Relaxed structures: R-3m SrSn2As2(0001) on I4/mmm Ba2ZrO4(001)

6 cells of SrSn2As2(0001) on 5 of Ba2ZrO4(001), with [1-210] along [010]; the film is strained by −1.1% and −4.9% in the plane and +3.6% along its normal. The learned potential PET-MAD placed the film on the substrate, for up to three pairs of terminations. DFT then relaxed up to 6 Å on each side of the interface, with the rest of the substrate held and the rest of the film rigid, and the same atoms of each slab alone.

The interface (24 As, 30 Ba, 60 O, 24 Sn, 12 Sr and 15 Zr atoms), relaxed in r2SCAN+rVV10:
165
Lattice="4.1816 0 0 0 20.9081 0 0 0 50.4" pbc="T T F"
O 4.17 0.004 6.674
O 4.17 4.186 6.674
O 4.17 8.367 6.674
O 4.17 12.549 6.674
O 4.17 16.731 6.674
Ba 2.094 2.093 6.792
Ba 2.094 6.275 6.792
Ba 2.094 10.457 6.792
Ba 2.094 14.638 6.792
Ba 2.094 18.82 6.792
Zr 4.179 0.002 8.738
O 4.175 2.093 8.744
O 2.086 4.179 8.741
Zr 4.179 4.184 8.738
O 4.175 6.275 8.744
O 2.086 8.36 8.741
Zr 4.179 8.366 8.738
O 4.175 10.457 8.744
O 2.086 12.542 8.741
Zr 4.179 12.547 8.738
O 4.175 14.638 8.744
O 2.086 16.724 8.741
Zr 4.179 16.729 8.738
O 4.175 18.82 8.744
O 2.086 20.905 8.741
Ba 2.088 2.091 10.747
Ba 2.088 6.273 10.747
Ba 2.088 10.454 10.747
Ba 2.088 14.636 10.747
Ba 2.088 18.818 10.747
O 4.176 0.008 10.888
O 4.176 4.19 10.888
O 4.176 8.371 10.888
O 4.176 12.553 10.888
O 4.176 16.735 10.888
O 2.091 2.091 13.351
O 2.091 6.272 13.351
O 2.091 10.454 13.351
O 2.091 14.636 13.351
O 2.091 18.817 13.351
Ba 0 0 13.487
Ba 0 4.182 13.487
Ba 0 8.363 13.487
Ba 0 12.545 13.487
Ba 0 16.726 13.487
O 2.091 0 15.47
O 0 2.091 15.47
Zr 2.091 2.091 15.47
O 2.091 4.182 15.47
O 0 6.272 15.47
Zr 2.091 6.272 15.47
O 2.091 8.363 15.47
O 0 10.454 15.47
Zr 2.091 10.454 15.47
O 2.091 12.545 15.47
O 0 14.636 15.47
Zr 2.091 14.636 15.47
O 2.091 16.726 15.47
O 0 18.817 15.47
Zr 2.091 18.817 15.47
Ba 0 0 17.452
Ba 0 4.182 17.452
Ba 0 8.363 17.452
Ba 0 12.545 17.452
Ba 0 16.726 17.452
O 2.091 2.091 17.588
O 2.091 6.272 17.588
O 2.091 10.454 17.588
O 2.091 14.636 17.588
O 2.091 18.817 17.588
O 0.002 0.017 20.069
O 0.004 4.186 20.075
O 0.002 8.344 20.073
O 0.004 12.541 20.056
O 0.003 16.735 20.058
Ba 2.091 2.089 20.204
Ba 2.091 6.273 20.205
Ba 2.092 10.456 20.199
Ba 2.092 14.634 20.197
Ba 2.091 18.814 20.197
Zr 0.001 0.003 22.208
O 2.092 0.011 22.204
O 0.002 2.092 22.217
Zr 0.001 4.179 22.213
O 2.093 4.182 22.214
O 0.002 6.27 22.232
Zr 0.001 8.36 22.212
O 2.092 8.351 22.208
O 0.002 10.452 22.186
Zr 0.002 12.549 22.201
O 2.093 12.545 22.19
O 0.003 14.636 22.183
Zr 0.001 16.722 22.201
O 2.093 16.727 22.192
O 0.002 18.82 22.189
Ba 2.089 10.457 24.136
Ba 2.089 18.812 24.13
Ba 2.089 2.104 24.186
Ba 2.089 6.246 24.18
Ba 2.091 14.634 24.178
O 0.007 4.174 24.283
O 0.003 8.397 24.288
O 0.006 12.56 24.261
O 0.005 16.717 24.264
O 0.002 20.893 24.282
Sn 0.041 7.649 27.545
Sn 0.04 0.685 27.55
Sn 0.039 14.608 27.613
Sn 2.132 4.202 27.656
Sn 2.134 11.194 27.72
Sn 2.134 18.112 27.703
As 2.133 1.829 29.031
As 2.134 8.791 29.014
As 2.131 15.752 29.044
As 0.041 5.33 29.085
As 0.042 12.317 29.118
As 0.042 19.284 29.077
Sr 0.042 2.966 31.054
Sr 2.132 6.451 31.077
Sr 0.042 9.922 31.066
Sr 2.132 13.43 31.123
Sr 0.041 16.916 31.075
Sr 2.132 20.414 31.085
As 0.042 0.613 33.089
As 2.132 4.098 33.089
As 0.042 7.582 33.089
As 2.132 11.067 33.089
As 0.042 14.552 33.089
As 2.132 18.036 33.089
Sn 2.133 1.767 34.493
Sn 0.043 5.252 34.493
Sn 2.133 8.737 34.493
Sn 0.043 12.221 34.493
Sn 2.133 15.706 34.493
Sn 0.043 19.191 34.493
Sn 0.038 2.919 36.826
Sn 2.129 6.404 36.826
Sn 0.038 9.889 36.826
Sn 2.129 13.373 36.826
Sn 0.038 16.858 36.826
Sn 2.129 20.343 36.826
As 0.04 0.592 38.236
As 2.131 4.077 38.236
As 0.04 7.561 38.236
As 2.131 11.046 38.236
As 0.04 14.531 38.236
As 2.131 18.015 38.236
Sr 2.131 1.731 40.27
Sr 0.04 5.215 40.27
Sr 2.131 8.7 40.27
Sr 0.04 12.185 40.27
Sr 2.131 15.669 40.27
Sr 0.04 19.154 40.27
As 0.043 2.867 42.249
As 2.133 6.352 42.249
As 0.043 9.836 42.249
As 2.133 13.321 42.249
As 0.043 16.806 42.249
As 2.133 20.29 42.249
Sn 0.043 0.518 43.684
Sn 2.134 4.003 43.684
Sn 0.043 7.488 43.684
Sn 2.134 10.973 43.684
Sn 0.043 14.457 43.684
Sn 2.134 17.942 43.684

The strained slab of R-3m SrSn2As2(0001) alone (24 As, 24 Sn and 12 Sr atoms), relaxed in r2SCAN+rVV10:
60
Lattice="4.1816 0 0 0 20.9081 0 0 0 30.24" pbc="T T F"
Sn 0.042 0.699 7.086
Sn 2.133 4.183 7.086
Sn 0.042 7.667 7.085
Sn 2.133 11.153 7.086
Sn 0.042 14.637 7.086
Sn 2.133 18.121 7.086
As 2.132 1.842 8.52
As 0.042 5.327 8.52
As 2.132 8.812 8.52
As 0.042 12.296 8.52
As 2.132 15.781 8.52
As 0.042 19.266 8.52
Sr 0.042 2.977 10.543
Sr 2.132 6.462 10.543
Sr 0.042 9.947 10.543
Sr 2.132 13.431 10.543
Sr 0.042 16.916 10.543
Sr 2.132 20.401 10.543
As 0.043 0.619 12.549
As 2.133 4.104 12.549
As 0.043 7.588 12.549
As 2.133 11.073 12.549
As 0.043 14.558 12.549
As 2.133 18.043 12.549
Sn 2.134 1.774 13.953
Sn 0.043 5.258 13.953
Sn 2.134 8.743 13.953
Sn 0.043 12.228 13.953
Sn 2.134 15.712 13.953
Sn 0.043 19.197 13.953
Sn 0.039 2.925 16.286
Sn 2.13 6.41 16.286
Sn 0.039 9.895 16.286
Sn 2.13 13.379 16.286
Sn 0.039 16.864 16.286
Sn 2.13 20.349 16.286
As 0.041 0.598 17.696
As 2.132 4.083 17.696
As 0.041 7.567 17.696
As 2.132 11.052 17.696
As 0.041 14.537 17.696
As 2.132 18.022 17.696
Sr 2.132 1.737 19.73
Sr 0.041 5.222 19.73
Sr 2.132 8.706 19.73
Sr 0.041 12.191 19.73
Sr 2.132 15.676 19.73
Sr 0.041 19.16 19.73
As 0.043 2.873 21.71
As 2.134 6.358 21.71
As 0.043 9.843 21.71
As 2.134 13.327 21.71
As 0.043 16.812 21.71
As 2.134 20.297 21.71
Sn 0.044 0.525 23.144
Sn 2.135 4.009 23.144
Sn 0.044 7.494 23.144
Sn 2.135 10.979 23.144
Sn 0.044 14.463 23.144
Sn 2.135 17.948 23.144
